Relaxed structures: Imm2 Cu2SnTe3(121) on P63/mmc Ru(0001)

1 cell of Cu2SnTe3(121) on 8 of Ru(0001), with [10-1] along [5-4-10]; the film is strained by −3.2% and −4.8% in the plane and +4.0% along its normal. The learned potential PET-MAD placed the film on the substrate, for up to three pairs of terminations. DFT then relaxed up to 6 Å on each side of the interface, with the rest of the substrate held and the rest of the film rigid, and the same atoms of each slab alone.

The interface (8 Cu, 48 Ru, 4 Sn and 12 Te atoms), relaxed in r2SCAN+rVV10:
72
Lattice="-1.3496 7.0126 0 -6.7479 -2.3375 0 0 0 38.4" pbc="T T F"
Ru -6.747 -0.78 6.966
Ru -4.048 -0.78 6.966
Ru -5.397 1.557 6.966
Ru -2.698 1.557 6.966
Ru -6.747 3.895 6.966
Ru -4.048 3.895 6.966
Ru -1.349 3.895 6.966
Ru -2.698 6.232 6.966
Ru -5.398 -1.558 9.018
Ru -6.748 0.779 9.018
Ru -4.049 0.779 9.018
Ru -1.349 0.779 9.018
Ru -5.398 3.117 9.018
Ru -2.699 3.117 9.018
Ru -4.049 5.455 9.018
Ru -1.349 5.455 9.018
Ru -6.749 -0.78 11.169
Ru -4.049 -0.78 11.169
Ru -5.399 1.557 11.169
Ru -2.7 1.557 11.169
Ru -6.749 3.895 11.169
Ru -4.049 3.895 11.169
Ru -1.35 3.895 11.169
Ru -2.7 6.232 11.169
Ru -5.394 -1.558 13.315
Ru -6.76 0.778 13.297
Ru -4.043 0.77 13.293
Ru -1.353 0.779 13.295
Ru -5.401 3.124 13.308
Ru -2.7 3.116 13.309
Ru -1.352 5.45 13.301
Ru -4.048 5.46 13.303
Ru -6.753 -0.788 15.43
Ru -4.049 -0.787 15.434
Ru -5.373 1.55 15.386
Ru -2.704 1.549 15.423
Ru -6.744 3.89 15.431
Ru -4.031 3.913 15.429
Ru -1.354 3.901 15.427
Ru -2.693 6.243 15.455
Ru -6.722 0.807 17.415
Ru -5.356 3.077 17.443
Ru -4.043 0.777 17.454
Ru -1.39 0.787 17.514
Ru -2.734 3.101 17.524
Ru -1.379 5.436 17.515
Ru -4.035 5.477 17.482
Ru -5.376 -1.539 17.56
Te -6.818 -0.513 19.598
Cu -2.866 1.504 19.646
Te -6.542 3.743 19.593
Sn -2.588 4.443 19.843
Te -2.753 -0.559 21.277
Cu -5.803 4.744 22.021
Sn -7.402 1.244 22.318
Te -4.817 2.406 22.315
Te -6.414 -1.368 23.332
Cu -1.712 -0.527 23.634
Te -2.102 4.361 24.615
Cu -4.058 2.714 24.653
Te -2.985 0.612 25.542
Sn -5.169 -1.019 25.873
Te -5.563 3.46 26.604
Cu -0.875 4.378 26.827
Te -6.914 -0.172 27.854
Cu -2.263 0.665 27.975
Te -2.451 5.46 28.481
Sn -4.436 3.703 29.309
Cu -5.24 -0.521 29.697
Cu -7.632 4.157 30.028
Te -3.484 1.276 30.092
Te -5.786 4.827 31.462

The strained slab of Imm2 Cu2SnTe3(121) alone (8 Cu, 4 Sn and 12 Te atoms), relaxed in r2SCAN+rVV10:
24
Lattice="-1.3496 7.0126 0 -6.7479 -2.3375 0 0 0 25.6" pbc="T T F"
Te -5.785 -1.808 6.67
Sn -2.558 5.776 6.655
Te -1.384 3.203 7.423
Cu -3.162 1.868 8.531
Cu -6.096 4.867 8.879
Te -2.743 -0.538 8.954
Te -5.02 2.811 9.876
Sn -7.206 1.133 10.038
Te -6.291 -1.44 10.795
Cu -1.608 -0.491 11.225
Te -2.079 4.334 12.13
Cu -4.044 2.724 12.17
Te -2.97 0.623 13.059
Sn -5.154 -1.008 13.39
Te -5.548 3.471 14.12
Cu -0.86 4.389 14.344
Te -6.899 -0.162 15.37
Cu -2.248 0.676 15.492
Te -2.436 5.471 15.997
Sn -4.421 3.714 16.826
Cu -5.225 -0.511 17.214
Cu -7.617 4.167 17.545
Te -3.47 1.287 17.609
Te -5.771 4.838 18.978
